Relaxed structures from a DFT study of the hcp Ru(0001) / about 10 Å of melt-quenched Ta2ON / hcp Ru(0001) junction

They can include metastable forms and reference structures, such as a clean host or a free molecule. Learned potentials proposed many of the starting structures, and made any amorphous part.

The stack (N15O15Ru120Ta30), relaxed in r2SCAN under constraints:
180
Lattice="9.3681 0 0 -4.6841 8.1131 0 0 0 43" pbc="T T F"
Ru 3.123 0 6.5
Ru 7.807 0 6.5
Ru 0.781 1.352 6.5
Ru 5.465 1.352 6.5
Ru -1.561 2.704 6.5
Ru 3.123 2.704 6.5
Ru 0.781 4.057 6.5
Ru 5.465 4.057 6.5
Ru -1.561 5.409 6.5
Ru 3.123 5.409 6.5
Ru -3.903 6.761 6.5
Ru 0.781 6.761 6.5
Ru 0 0 8.631
Ru 4.684 0 8.631
Ru 2.342 1.352 8.631
Ru 7.026 1.352 8.631
Ru 0 2.704 8.631
Ru 4.684 2.704 8.631
Ru -2.342 4.057 8.631
Ru 2.342 4.057 8.631
Ru 0 5.409 8.631
Ru 4.684 5.409 8.631
Ru -2.342 6.761 8.631
Ru 2.342 6.761 8.631
Ru 5.46 1.339 10.753
Ru 0.781 1.363 10.76
Ru -1.561 2.716 10.761
Ru 3.112 2.709 10.754
Ru 0.778 4.066 10.769
Ru 5.464 4.064 10.764
Ru -1.556 5.411 10.763
Ru 3.107 5.405 10.759
Ru 0.775 6.749 10.772
Ru -3.896 6.757 10.766
Ru -1.558 8.103 10.764
Ru 3.115 8.098 10.752
Ru 9.363 0.002 12.834
Ru 7.03 1.35 12.842
Ru 4.671 2.704 12.836
Ru 2.356 1.347 12.865
Ru 0.001 2.723 12.878
Ru -2.337 4.086 12.878
Ru 2.328 4.062 12.917
Ru -0.021 5.404 12.942
Ru 4.656 5.413 12.87
Ru 2.321 6.741 12.906
Ru -2.318 6.755 12.901
Ru 0.003 8.086 12.888
Ru 5.469 1.413 14.919
Ru 7.839 0.025 14.953
Ru 0.787 1.275 14.963
Ru 3.131 2.682 14.969
Ru 7.767 2.679 14.997
Ru 5.441 4.023 14.976
Ru -3.883 6.794 14.97
Ru 3.083 0.028 15.119
Ru 0.798 4.004 15.139
Ru 3.124 5.405 15.062
Ru -1.669 5.376 15.161
Ru 0.797 6.782 15.173
Ta -0.744 1.648 17.138
Ta 4.622 0.41 17.228
Ta -0.161 5.194 17.194
Ta 5.179 5.555 17.204
Ta 2.511 7.144 17.245
Ta 6.168 2.94 17.307
Ta 2.383 3.573 17.296
Ta -3.092 8.085 17.322
N 6.665 0.981 17.828
O 4.215 2.303 18
N 3.297 5.322 17.956
O 1.159 1.938 18.107
O 0.615 6.852 18.199
N -1.436 3.01 18.557
O -1.535 8.006 18.552
N -3.698 6.487 19.115
N -0.445 5.07 19.429
O 2.536 3.547 19.521
Ta 0.541 3.279 19.621
Ta -2.514 4.54 19.568
O 2.874 7.505 19.608
Ta 3.784 5.879 19.824
Ta 7.115 1.464 19.932
Ta 4.223 2.356 20.087
Ta -0.525 6.893 20.134
O 5.159 0.58 20.156
O -0.222 1.591 20.369
O 4.927 4.265 20.355
O 2.602 1.109 20.893
Ta -3.191 7.449 20.872
N 7.378 3.432 21.284
N 1.034 3.513 21.597
O 3.069 5.715 21.748
O 0.053 6.227 21.822
O 7.369 0.84 22.041
N 4.088 2.712 22.109
N 5.616 6.175 22.408
Ta -0.546 2.438 22.524
Ta 5.98 2.35 22.526
Ta 2.209 2.117 22.628
N 0.697 0.692 22.696
Ta -1.958 5.158 22.672
Ta 3.906 7.389 22.833
Ta 1.292 5.106 22.881
Ta 4.508 4.601 23.011
O -1.515 6.649 24.042
N 2.61 3.83 24.08
N 1.889 6.843 24.087
O 2.753 1.158 24.33
N 5.711 1.617 24.388
N -0.914 2.092 24.598
N 4.322 7.378 24.808
Ta 6.874 3.409 25.043
Ta 0.838 0.978 25.068
Ta 0.563 3.681 25.079
Ta 3.989 2.518 25.172
Ta -3.154 6.353 25.229
Ta 0.085 6.416 25.181
Ta 7.097 0.383 25.275
Ta 3.292 5.578 25.265
Ru 5.763 5.148 27.306
Ru 1.111 2.475 27.424
Ru 5.833 2.513 27.368
Ru -1.183 3.921 27.401
Ru 3.457 3.869 27.437
Ru 1.146 5.225 27.41
Ru 1.099 7.857 27.422
Ru 8.244 1.139 27.526
Ru 3.477 1.171 27.462
Ru -1.203 6.609 27.456
Ru -3.524 7.955 27.486
Ru 3.424 6.641 27.568
Ru 4.267 2.509 29.547
Ru 6.599 3.854 29.533
Ru 1.929 1.167 29.59
Ru 6.6 1.164 29.579
Ru -0.43 2.554 29.578
Ru 1.916 3.863 29.575
Ru -0.438 5.235 29.569
Ru 4.264 5.21 29.589
Ru -2.781 6.541 29.584
Ru 1.906 6.573 29.602
Ru -0.433 7.934 29.591
Ru 4.276 7.937 29.624
Ru 3.48 1.166 31.703
Ru 8.159 1.175 31.701
Ru 1.136 2.516 31.693
Ru 5.815 2.519 31.693
Ru -1.219 3.873 31.702
Ru 3.474 3.859 31.695
Ru 1.125 5.213 31.694
Ru 5.813 5.206 31.694
Ru -1.213 6.569 31.694
Ru 3.474 6.567 31.711
Ru -3.54 7.917 31.702
Ru 1.129 7.926 31.698
Ru 1.909 1.161 33.832
Ru 6.593 1.161 33.832
Ru -0.433 2.514 33.832
Ru 4.251 2.514 33.832
Ru 1.909 3.866 33.832
Ru 6.593 3.866 33.832
Ru -0.433 5.218 33.832
Ru 4.251 5.218 33.832
Ru -2.775 6.57 33.832
Ru 1.909 6.57 33.832
Ru -0.433 7.922 33.832
Ru 4.251 7.922 33.832
Ru 3.47 1.161 35.963
Ru 8.154 1.161 35.963
Ru 1.128 2.514 35.963
Ru 5.812 2.514 35.963
Ru -1.214 3.866 35.963
Ru 3.47 3.866 35.963
Ru 1.128 5.218 35.963
Ru 5.812 5.218 35.963
Ru -1.214 6.57 35.963
Ru 3.47 6.57 35.963
Ru -3.556 7.922 35.963
Ru 1.128 7.922 35.963

The stack (N15O15Ru120Ta30), relaxed in r2SCAN under constraints:
180
Lattice="9.3681 0 0 -4.6841 8.1131 0 0 0 43" pbc="T T F"
Ru 3.123 0 6.5
Ru 7.807 0 6.5
Ru 0.781 1.352 6.5
Ru 5.465 1.352 6.5
Ru -1.561 2.704 6.5
Ru 3.123 2.704 6.5
Ru 0.781 4.057 6.5
Ru 5.465 4.057 6.5
Ru -1.561 5.409 6.5
Ru 3.123 5.409 6.5
Ru -3.903 6.761 6.5
Ru 0.781 6.761 6.5
Ru 0 0 8.631
Ru 4.684 0 8.631
Ru 2.342 1.352 8.631
Ru 7.026 1.352 8.631
Ru 0 2.704 8.631
Ru 4.684 2.704 8.631
Ru -2.342 4.057 8.631
Ru 2.342 4.057 8.631
Ru 0 5.409 8.631
Ru 4.684 5.409 8.631
Ru -2.342 6.761 8.631
Ru 2.342 6.761 8.631
Ru 0.784 1.354 10.749
Ru 7.796 2.707 10.749
Ru 5.452 4.054 10.748
Ru 3.129 0.005 10.77
Ru 5.448 1.35 10.766
Ru 3.121 2.707 10.774
Ru 0.793 4.076 10.759
Ru -1.551 5.421 10.761
Ru 3.107 5.408 10.78
Ru 0.777 6.771 10.771
Ru 5.463 6.758 10.756
Ru 3.104 8.098 10.759
Ru 9.358 0.005 12.828
Ru 7.016 1.345 12.84
Ru 0 2.737 12.805
Ru 7.011 4.065 12.827
Ru 2.351 1.368 12.893
Ru 4.66 2.712 12.898
Ru 2.352 4.031 12.901
Ru 0.024 5.428 12.924
Ru 4.667 5.402 12.884
Ru 2.313 6.741 12.95
Ru -2.342 6.761 12.861
Ru 0.011 8.099 12.961
Ru 0.673 1.375 14.882
Ru -1.526 2.74 14.925
Ru 7.838 0.017 14.954
Ru 5.523 1.426 15.014
Ru 0.775 4.015 15.042
Ru 5.478 4.092 14.954
Ru -1.538 5.337 14.985
Ru 5.397 6.812 14.993
Ru -1.612 8.1 15.012
Ru 3.16 5.357 15.163
Ru 0.777 6.702 15.197
Ru 3.146 2.675 15.364
Ta 4.661 0.412 17.096
Ta 1.577 1.119 17.118
Ta -2.601 6.454 17.122
Ta 7.74 1.582 17.272
Ta -0.771 4.381 17.297
Ta 3.515 6.727 17.276
Ta 4.954 3.83 17.396
Ta 2.047 4.094 17.509
N 6.902 3.353 18.023
N 1.924 8.019 17.994
N 5.178 5.785 18.266
N -1.924 7.927 18.317
N -0.076 0.565 18.418
O 4.824 1.962 18.504
O 2.22 2.316 18.757
Ta 1.01 6.44 18.964
O -1 5.491 19.11
O 1.711 4.592 19.543
Ta 0.401 2.243 19.686
Ta -3.65 7.359 19.734
Ta 3.59 0.928 19.822
Ta 3.664 5.275 19.791
Ta 7.665 0.154 19.89
Ta 6.366 2.707 19.853
O -1.142 3.394 20.504
N 0.655 7.742 20.52
N 4.502 2.586 20.98
Ta -1.772 5.266 20.961
O -1.932 7.457 20.971
N 5.501 5.758 21.068
O 0.855 2.506 21.646
O 3.154 5.145 21.821
O -0.064 5.394 21.823
N 7.546 0.128 21.924
Ta 1.516 6.37 22.014
Ta 5.557 1.014 22.106
Ta 1.795 0.875 22.231
Ta -1.146 2.102 22.202
Ta 5.174 4.021 22.234
Ta 4.473 7.113 22.464
O -2.223 4.085 22.724
O 3.662 0.871 22.939
N 1.015 7.567 23.476
N 5.448 2.49 23.824
N 4.906 5.528 23.842
O -0.407 3.05 23.964
O 1.474 5.267 23.995
O -1.487 6.352 23.952
N 1.764 1.732 24.17
O 3.48 7.644 24.331
Ta 3.704 1.847 24.739
Ta 7.176 3.36 24.814
Ta 6.577 0.75 24.889
Ta -3.047 6.255 25.016
Ta 0.09 6.447 25.031
Ta 0.313 0.658 25.08
Ta 1.194 3.507 25.08
Ta 3.215 5.686 25.103
N 3.287 3.713 25.165
N 4.662 0.279 25.663
Ru -1.05 3.786 27.205
Ru 5.998 5.022 27.244
Ru 1.303 7.796 27.236
Ru 3.617 1.004 27.33
Ru 8.23 1.062 27.266
Ru 1.249 2.334 27.323
Ru 6.004 2.424 27.272
Ru 3.591 3.718 27.25
Ru 1.265 5.113 27.276
Ru -3.379 7.782 27.26
Ru -1.154 6.441 27.364
Ru 3.663 6.495 27.369
Ru 5.17 1.043 29.42
Ru 2.829 2.397 29.408
Ru 7.512 2.41 29.385
Ru 0.489 3.734 29.411
Ru 5.151 3.74 29.411
Ru -1.856 5.079 29.413
Ru 2.837 5.104 29.391
Ru 0.482 6.449 29.444
Ru 5.186 6.433 29.443
Ru 2.823 7.809 29.419
Ru 0.465 1.032 29.458
Ru -1.865 7.814 29.457
Ru 3.613 1.044 31.548
Ru 8.291 1.047 31.546
Ru 1.273 2.394 31.545
Ru 5.96 2.398 31.529
Ru -1.068 3.743 31.536
Ru 3.612 3.746 31.546
Ru 1.277 5.091 31.533
Ru 5.953 5.082 31.538
Ru -3.416 7.796 31.541
Ru 1.272 7.801 31.54
Ru -1.073 6.448 31.551
Ru 3.609 6.452 31.553
Ru 0.493 1.04 33.673
Ru 5.177 1.04 33.673
Ru 2.835 2.392 33.673
Ru 7.519 2.392 33.673
Ru 0.493 3.744 33.673
Ru 5.177 3.744 33.673
Ru -1.849 5.096 33.673
Ru 2.835 5.096 33.673
Ru 0.493 6.449 33.673
Ru 5.177 6.449 33.673
Ru -1.849 7.801 33.673
Ru 2.835 7.801 33.673
Ru 3.616 1.04 35.804
Ru 8.3 1.04 35.804
Ru 1.274 2.392 35.804
Ru 5.958 2.392 35.804
Ru -1.068 3.744 35.804
Ru 3.616 3.744 35.804
Ru 1.274 5.096 35.804
Ru 5.958 5.096 35.804
Ru -1.068 6.449 35.804
Ru 3.616 6.449 35.804
Ru -3.41 7.801 35.804
Ru 1.274 7.801 35.804

The stack (N15O15Ru120Ta30), relaxed in r2SCAN under constraints:
180
Lattice="9.3681 0 0 -4.6841 8.1131 0 0 0 43" pbc="T T F"
Ru 3.123 0 6.5
Ru 7.807 0 6.5
Ru 0.781 1.352 6.5
Ru 5.465 1.352 6.5
Ru -1.561 2.704 6.5
Ru 3.123 2.704 6.5
Ru 0.781 4.057 6.5
Ru 5.465 4.057 6.5
Ru -1.561 5.409 6.5
Ru 3.123 5.409 6.5
Ru -3.903 6.761 6.5
Ru 0.781 6.761 6.5
Ru 0 0 8.631
Ru 4.684 0 8.631
Ru 2.342 1.352 8.631
Ru 7.026 1.352 8.631
Ru 0 2.704 8.631
Ru 4.684 2.704 8.631
Ru -2.342 4.057 8.631
Ru 2.342 4.057 8.631
Ru 0 5.409 8.631
Ru 4.684 5.409 8.631
Ru -2.342 6.761 8.631
Ru 2.342 6.761 8.631
Ru 5.454 4.056 10.733
Ru 3.126 0.006 10.766
Ru 0.778 1.34 10.751
Ru 5.46 1.341 10.762
Ru 3.113 2.704 10.769
Ru 7.816 2.686 10.756
Ru 0.774 4.061 10.766
Ru -1.552 5.423 10.754
Ru 3.113 5.419 10.766
Ru 0.78 6.767 10.763
Ru 5.454 6.768 10.772
Ru 3.125 8.093 10.767
Ru -2.34 4.06 12.79
Ru 9.341 0 12.928
Ru 7.021 1.312 12.854
Ru 2.335 1.362 12.906
Ru 0.027 2.688 12.877
Ru 4.669 2.68 12.851
Ru 2.344 4.06 12.857
Ru 0.024 5.447 12.911
Ru 4.676 5.413 12.876
Ru -2.352 6.779 12.862
Ru 0.001 8.104 12.889
Ru 2.296 6.777 12.957
Ru 5.511 4.025 14.834
Ru -1.576 2.732 14.875
Ru -1.571 5.351 14.939
Ru 3.157 0.067 15.007
Ru 0.813 1.366 15.015
Ru 0.729 4.009 15.02
Ru 3.118 5.373 14.977
Ru 7.814 0.035 15.128
Ru 5.459 1.367 15.083
Ru 5.442 6.751 15.092
Ru 3.178 2.707 15.27
Ru 0.743 6.74 15.384
N 3.054 4.237 16.72
Ta 4.958 4.891 17.105
Ta -2.086 6.776 17.057
Ta -0.912 4.166 17.221
Ta 4.182 0.979 17.341
Ta 7.026 1.633 17.298
Ta 1.575 2.7 17.31
Ta 9.282 0.016 17.411
Ta 1.804 5.721 17.501
N -0.364 2.136 17.75
O 6.435 3.624 17.786
O 3.699 6.331 17.949
N 0.776 4.27 18.561
O 5.691 1.08 18.715
O 3.048 2.116 18.684
O -1.145 7.582 18.711
O 4.487 4.328 19.157
N 9.22 0.047 19.503
Ta -0.269 5.909 19.605
N 1.718 6.568 19.603
Ta -0.292 2.754 19.736
Ta 6.587 4.374 19.652
Ta -2.905 7.378 19.871
Ta 7.222 0.511 20.027
Ta 3.844 6.156 20.044
Ta 3.425 3.083 20.388
O -1.037 4.41 20.835
O 1.549 2.894 20.888
N 5.713 5.869 20.989
O -1.17 7.07 21.029
N 5.681 3.175 21.18
N 8.222 1.824 21.349
N 3.144 4.827 21.538
O 5.85 0.176 21.606
O 1.645 0.38 21.565
O 3.468 7.374 21.646
Ta 4.839 1.626 22.326
Ta 1.89 6.39 22.42
Ta 5.029 4.65 22.528
Ta 7.5 3.222 22.677
Ta 0.254 1.152 22.781
Ta -1.979 7.289 22.846
Ta 1.996 3.533 22.902
O -0.011 6.5 23.179
N 0.036 3.341 23.292
N -2.314 5.261 23.387
N 5.779 2.813 23.643
N 3.798 0.793 23.866
N -3.848 7.617 23.912
O 7.95 1.436 24.002
N 2.34 6.961 24.25
O 4.622 4.886 24.502
Ta -0.563 5.128 24.696
Ta 2.103 0.894 25.14
Ta 4.358 2.69 25.091
Ta 0.396 7.603 25.098
Ta 2.622 5.076 25.169
Ta -0.19 2.582 25.318
Ta -3.267 6.063 25.257
Ta 3.824 7.949 25.25
Ru -1.034 6.436 27.153
Ru 3.704 1.053 27.297
Ru 1.403 2.421 27.336
Ru 6.01 2.411 27.337
Ru -1.088 3.814 27.343
Ru 1.275 5.132 27.29
Ru 3.666 3.793 27.432
Ru 3.661 6.413 27.387
Ru -3.396 7.808 27.354
Ru 1.409 7.843 27.409
Ru 8.31 1.082 27.465
Ru 5.988 5.053 27.508
Ru 2.114 1.057 29.462
Ru 6.77 1.069 29.549
Ru -0.215 2.44 29.5
Ru 4.461 2.393 29.481
Ru 2.093 3.784 29.508
Ru -0.26 5.126 29.497
Ru -2.567 6.479 29.503
Ru 2.082 6.454 29.495
Ru -0.243 7.801 29.465
Ru 4.449 7.819 29.519
Ru 6.793 3.727 29.563
Ru 4.453 5.115 29.557
Ru 3.66 1.052 31.618
Ru 8.355 1.064 31.628
Ru 1.332 2.406 31.626
Ru 5.994 2.405 31.645
Ru -1.01 3.771 31.63
Ru 3.659 3.75 31.629
Ru 1.306 5.114 31.631
Ru 6.006 5.12 31.638
Ru -1.021 6.473 31.618
Ru 3.657 6.476 31.635
Ru -3.359 7.83 31.63
Ru 1.313 7.815 31.632
Ru 2.098 1.061 33.76
Ru 6.782 1.061 33.76
Ru -0.244 2.413 33.76
Ru 4.44 2.413 33.76
Ru 2.098 3.765 33.76
Ru 6.782 3.765 33.76
Ru -0.244 5.117 33.76
Ru 4.44 5.117 33.76
Ru -2.586 6.47 33.76
Ru 2.098 6.47 33.76
Ru -0.244 7.822 33.76
Ru 4.44 7.822 33.76
Ru 3.659 1.061 35.891
Ru 8.343 1.061 35.891
Ru 1.317 2.413 35.891
Ru 6.001 2.413 35.891
Ru -1.025 3.765 35.891
Ru 3.659 3.765 35.891
Ru 1.317 5.117 35.891
Ru 6.001 5.117 35.891
Ru -1.025 6.47 35.891
Ru 3.659 6.47 35.891
Ru -3.367 7.822 35.891
Ru 1.317 7.822 35.891

One of the parted halves (N2O4Ru60Ta8), relaxed in r2SCAN with the first 24 atoms held:
74
Lattice="9.3681 0 0 -4.6841 8.1131 0 0 0 43" pbc="T T F"
Ru 3.123 0 6.5
Ru 7.807 0 6.5
Ru 0.781 1.352 6.5
Ru 5.465 1.352 6.5
Ru -1.561 2.704 6.5
Ru 3.123 2.704 6.5
Ru 0.781 4.057 6.5
Ru 5.465 4.057 6.5
Ru -1.561 5.409 6.5
Ru 3.123 5.409 6.5
Ru -3.903 6.761 6.5
Ru 0.781 6.761 6.5
Ru 0 0 8.631
Ru 4.684 0 8.631
Ru 2.342 1.352 8.631
Ru 7.026 1.352 8.631
Ru 0 2.704 8.631
Ru 4.684 2.704 8.631
Ru -2.342 4.057 8.631
Ru 2.342 4.057 8.631
Ru 0 5.409 8.631
Ru 4.684 5.409 8.631
Ru -2.342 6.761 8.631
Ru 2.342 6.761 8.631
Ru 5.459 1.338 10.751
Ru 0.776 1.361 10.753
Ru -1.562 2.719 10.755
Ru 3.106 2.717 10.751
Ru 0.783 4.068 10.773
Ru 5.465 4.068 10.767
Ru -1.556 5.415 10.758
Ru 3.112 5.409 10.762
Ru 0.781 6.749 10.77
Ru -3.9 6.754 10.76
Ru -1.557 8.104 10.76
Ru 3.108 8.102 10.754
Ru 9.354 0.004 12.829
Ru 2.342 1.335 12.835
Ru 7.019 1.357 12.843
Ru 4.676 2.702 12.82
Ru 0.005 2.729 12.872
Ru -2.334 4.084 12.872
Ru 2.324 4.077 12.916
Ru -0.015 5.407 12.94
Ru 4.653 5.422 12.875
Ru 2.32 6.734 12.939
Ru -2.331 6.768 12.893
Ru 0 8.084 12.875
Ru 5.463 1.375 14.947
Ru 3.129 2.673 14.918
Ru 7.832 0.046 14.953
Ru 0.742 1.298 14.953
Ru 7.768 2.644 14.993
Ru 5.475 3.985 14.981
Ru -3.883 6.819 14.998
Ru -1.673 5.423 15.12
Ru 3.098 5.354 15.147
Ru 0.782 6.827 15.139
Ru 3.11 0.046 15.154
Ru 0.757 3.993 15.204
Ta 5.252 5.454 17.043
Ta -0.282 5.113 17.079
Ta -0.574 1.685 17.203
Ta 6.171 2.777 17.204
Ta 2.679 3.193 17.222
Ta 2.667 7.088 17.211
Ta -2.882 8.055 17.306
Ta 4.821 0.26 17.427
N 3.312 5.098 17.439
N 6.861 0.919 17.828
O 1.311 1.832 18.042
O 4.337 2.235 17.989
O 0.839 6.527 18.069
O -1.444 7.808 18.478

One of the parted halves (N13O11Ru60Ta22), relaxed in r2SCAN with the first 24 atoms held:
106
Lattice="9.3681 0 0 -4.6841 8.1131 0 0 0 43" pbc="T T F"
Ru 1.909 1.161 33.832
Ru 6.593 1.161 33.832
Ru -0.433 2.514 33.832
Ru 4.251 2.514 33.832
Ru 1.909 3.866 33.832
Ru 6.593 3.866 33.832
Ru -0.433 5.218 33.832
Ru 4.251 5.218 33.832
Ru -2.775 6.57 33.832
Ru 1.909 6.57 33.832
Ru -0.433 7.922 33.832
Ru 4.251 7.922 33.832
Ru 3.47 1.161 35.963
Ru 8.154 1.161 35.963
Ru 1.128 2.514 35.963
Ru 5.812 2.514 35.963
Ru -1.214 3.866 35.963
Ru 3.47 3.866 35.963
Ru 1.128 5.218 35.963
Ru 5.812 5.218 35.963
Ru -1.214 6.57 35.963
Ru 3.47 6.57 35.963
Ru -3.556 7.922 35.963
Ru 1.128 7.922 35.963
N -1.679 2.973 18.703
O 2.119 3.013 19.045
O 4.616 4.341 19.443
N -0.587 5.28 19.446
O 2.876 7.75 19.377
O 4.981 0.679 19.476
N -3.484 6.586 19.488
Ta 0.357 3.397 19.62
Ta 6.744 4.412 19.603
Ta 3.989 6.351 19.868
Ta 6.927 1.544 19.983
Ta 4.056 2.481 19.976
Ta -0.567 7.024 20.218
O -0.335 1.758 20.396
O 2.777 0.99 20.993
Ta -3.162 7.52 21.214
N 7.235 3.6 21.332
N 0.971 3.68 21.48
O 3.154 5.822 21.647
O 0.311 6.573 21.731
N 3.99 3.086 21.777
O 7.296 0.933 22.02
Ta 5.816 2.433 22.521
Ta -0.598 2.523 22.466
N 5.62 6.23 22.638
N 0.649 0.796 22.7
Ta 2.19 2.267 22.661
Ta 1.299 5.209 22.839
Ta 3.808 7.475 22.839
Ta -1.959 5.121 22.919
Ta 4.449 4.679 23.064
N 2.542 3.89 24.043
O -1.561 6.756 24.088
N 1.848 6.921 24.063
O 2.701 1.217 24.31
N 5.654 1.655 24.363
N -0.962 2.131 24.562
N 4.258 7.439 24.816
Ta 0.476 3.755 25.02
Ta 0.788 1.049 25.057
Ta 6.827 3.44 25.066
Ta 3.932 2.593 25.159
Ta 0.058 6.488 25.161
Ta 7.055 0.447 25.275
Ta 3.197 5.627 25.257
Ta -3.23 6.427 25.268
Ru 5.761 5.139 27.314
Ru 1.11 2.479 27.384
Ru 5.817 2.504 27.377
Ru -1.177 3.902 27.415
Ru 3.455 3.876 27.447
Ru 1.132 5.215 27.384
Ru 1.104 7.853 27.423
Ru 8.245 1.139 27.529
Ru 3.481 1.153 27.458
Ru -1.201 6.605 27.467
Ru -3.539 7.955 27.486
Ru 3.443 6.621 27.576
Ru 4.263 2.506 29.546
Ru 6.599 3.852 29.536
Ru 1.929 1.174 29.587
Ru 6.601 1.163 29.578
Ru -0.425 2.547 29.582
Ru 1.913 3.864 29.571
Ru -0.436 5.231 29.568
Ru 4.263 5.205 29.597
Ru -2.78 6.544 29.585
Ru 1.907 6.57 29.601
Ru -0.434 7.933 29.585
Ru 4.275 7.938 29.632
Ru 3.479 1.164 31.702
Ru 8.158 1.175 31.703
Ru 1.137 2.518 31.692
Ru 5.816 2.518 31.693
Ru -1.219 3.871 31.701
Ru 3.471 3.858 31.696
Ru 1.126 5.213 31.692
Ru 5.814 5.205 31.693
Ru -1.213 6.568 31.695
Ru 3.473 6.569 31.712
Ru -3.538 7.919 31.701
Ru 1.128 7.925 31.696

One of the parted halves (N10O11Ru60Ta22), relaxed in r2SCAN with the first 24 atoms held:
103
Lattice="9.3681 0 0 -4.6841 8.1131 0 0 0 43" pbc="T T F"
Ru 3.123 0 6.5
Ru 7.807 0 6.5
Ru 0.781 1.352 6.5
Ru 5.465 1.352 6.5
Ru -1.561 2.704 6.5
Ru 3.123 2.704 6.5
Ru 0.781 4.057 6.5
Ru 5.465 4.057 6.5
Ru -1.561 5.409 6.5
Ru 3.123 5.409 6.5
Ru -3.903 6.761 6.5
Ru 0.781 6.761 6.5
Ru 0 0 8.631
Ru 4.684 0 8.631
Ru 2.342 1.352 8.631
Ru 7.026 1.352 8.631
Ru 0 2.704 8.631
Ru 4.684 2.704 8.631
Ru -2.342 4.057 8.631
Ru 2.342 4.057 8.631
Ru 0 5.409 8.631
Ru 4.684 5.409 8.631
Ru -2.342 6.761 8.631
Ru 2.342 6.761 8.631
Ru 0.785 1.352 10.746
Ru 7.794 2.702 10.749
Ru 5.452 4.054 10.745
Ru 3.13 0.002 10.77
Ru 5.45 1.349 10.77
Ru 3.122 2.708 10.773
Ru 0.796 4.079 10.761
Ru -1.552 5.42 10.763
Ru 3.106 5.411 10.785
Ru 0.777 6.77 10.768
Ru 5.464 6.755 10.753
Ru 3.102 8.098 10.761
Ru 7.017 1.341 12.847
Ru -0.004 2.739 12.795
Ru 7.014 4.058 12.832
Ru 4.668 8.108 12.824
Ru 2.358 1.367 12.885
Ru 4.659 2.705 12.904
Ru 2.352 4.034 12.907
Ru 0.02 5.428 12.92
Ru 4.669 5.404 12.878
Ru -2.349 6.761 12.868
Ru 2.315 6.747 12.958
Ru 0.01 8.096 12.967
Ru 0.703 1.373 14.838
Ru -1.516 2.729 14.94
Ru 5.482 4.091 14.932
Ru 7.84 0.014 14.98
Ru 0.764 4.02 15.043
Ru -1.553 5.342 14.982
Ru 5.399 6.808 15.003
Ru -1.606 8.099 15.029
Ru 5.506 1.423 15.053
Ru 3.165 5.377 15.179
Ru 0.777 6.708 15.165
Ru 3.133 2.693 15.31
Ta 4.616 0.449 17.132
Ta 1.501 1.117 17.096
Ta -2.52 6.515 17.166
Ta 7.569 1.583 17.289
Ta -0.808 4.296 17.258
Ta 3.446 6.764 17.311
Ta 4.936 3.912 17.389
Ta 2.015 4.179 17.503
N 6.814 3.35 18.029
N 1.782 7.964 18.141
N 5.148 5.867 18.249
N -0.18 0.67 18.389
N -1.862 8.084 18.353
O 4.664 2.068 18.464
O 2.089 2.418 18.632
O -1.108 5.606 18.864
Ta 0.988 6.307 19.021
Ta 0.302 2.397 19.621
O 1.852 4.579 19.635
Ta -3.697 7.465 19.614
Ta 3.822 5.087 19.823
Ta 3.387 1.271 19.886
Ta 6.147 2.738 19.892
Ta 7.647 0.26 19.96
O -1.232 3.59 20.308
N 5.29 0.798 20.761
Ta -1.748 5.54 20.773
N 4.183 3.281 20.889
O -2.031 7.677 20.925
N 5.564 5.928 21.009
O 0.163 6.08 21.099
O 0.504 2.625 21.75
Ta 1.601 1.096 22.045
Ta 7.818 2.419 22.003
N 7.612 0.476 22.089
Ta 5.551 4.222 22.127
Ta 4.174 6.966 22.089
Ta 1.279 7.274 22.199
Ta 4.465 1.623 22.549
O -1.884 4.464 22.566
O 2.636 6.152 22.988
O 2.714 1.713 23.413
N 5.065 0.106 23.519

One of the parted halves (N5O4Ru60Ta8), relaxed in r2SCAN with the first 24 atoms held:
77
Lattice="9.3681 0 0 -4.6841 8.1131 0 0 0 43" pbc="T T F"
Ru 0.493 1.04 33.673
Ru 5.177 1.04 33.673
Ru 2.835 2.392 33.673
Ru 7.519 2.392 33.673
Ru 0.493 3.744 33.673
Ru 5.177 3.744 33.673
Ru -1.849 5.096 33.673
Ru 2.835 5.096 33.673
Ru 0.493 6.449 33.673
Ru 5.177 6.449 33.673
Ru -1.849 7.801 33.673
Ru 2.835 7.801 33.673
Ru 3.616 1.04 35.804
Ru 8.3 1.04 35.804
Ru 1.274 2.392 35.804
Ru 5.958 2.392 35.804
Ru -1.068 3.744 35.804
Ru 3.616 3.744 35.804
Ru 1.274 5.096 35.804
Ru 5.958 5.096 35.804
Ru -1.068 6.449 35.804
Ru 3.616 6.449 35.804
Ru -3.41 7.801 35.804
Ru 1.274 7.801 35.804
N 5.133 5.794 23.88
O -1.235 6.673 23.869
N 5.785 2.347 24.034
O 1.587 5.483 24.029
O 3.558 8.055 24.108
O -0.521 3.55 24.173
N 1.971 1.774 24.266
Ta 3.933 2.057 24.837
Ta 3.455 5.9 24.801
Ta 1.333 3.581 24.944
Ta -2.798 6.336 24.929
Ta 6.732 0.817 25.009
Ta 7.106 3.551 24.981
Ta 0.491 0.684 25.115
N 3.403 3.922 25.051
Ta 0.24 6.536 25.073
N 4.799 0.33 25.611
Ru 3.575 3.777 27.187
Ru 3.625 1.007 27.299
Ru 8.256 1.074 27.264
Ru 1.218 2.412 27.283
Ru 6.006 2.443 27.318
Ru -1.078 3.75 27.348
Ru 1.225 5.074 27.275
Ru 5.996 5.084 27.299
Ru 3.656 6.491 27.263
Ru -3.382 7.762 27.279
Ru 1.256 7.829 27.306
Ru -1.136 6.416 27.353
Ru 5.155 1.048 29.437
Ru 2.831 2.401 29.366
Ru 7.506 2.398 29.418
Ru 0.499 3.735 29.433
Ru 5.138 3.744 29.406
Ru -1.865 5.086 29.435
Ru 2.837 5.114 29.366
Ru 0.489 6.435 29.449
Ru 5.157 6.448 29.427
Ru -1.859 7.813 29.441
Ru 2.84 7.803 29.405
Ru 0.487 1.038 29.453
Ru 8.296 1.041 31.543
Ru 1.28 2.391 31.539
Ru 5.954 2.402 31.537
Ru -1.068 3.743 31.547
Ru 3.604 3.748 31.532
Ru 1.282 5.094 31.531
Ru 5.945 5.089 31.532
Ru 3.605 6.449 31.547
Ru -1.072 6.451 31.55
Ru -3.413 7.796 31.537
Ru 1.277 7.803 31.536
Ru 3.605 1.047 31.55
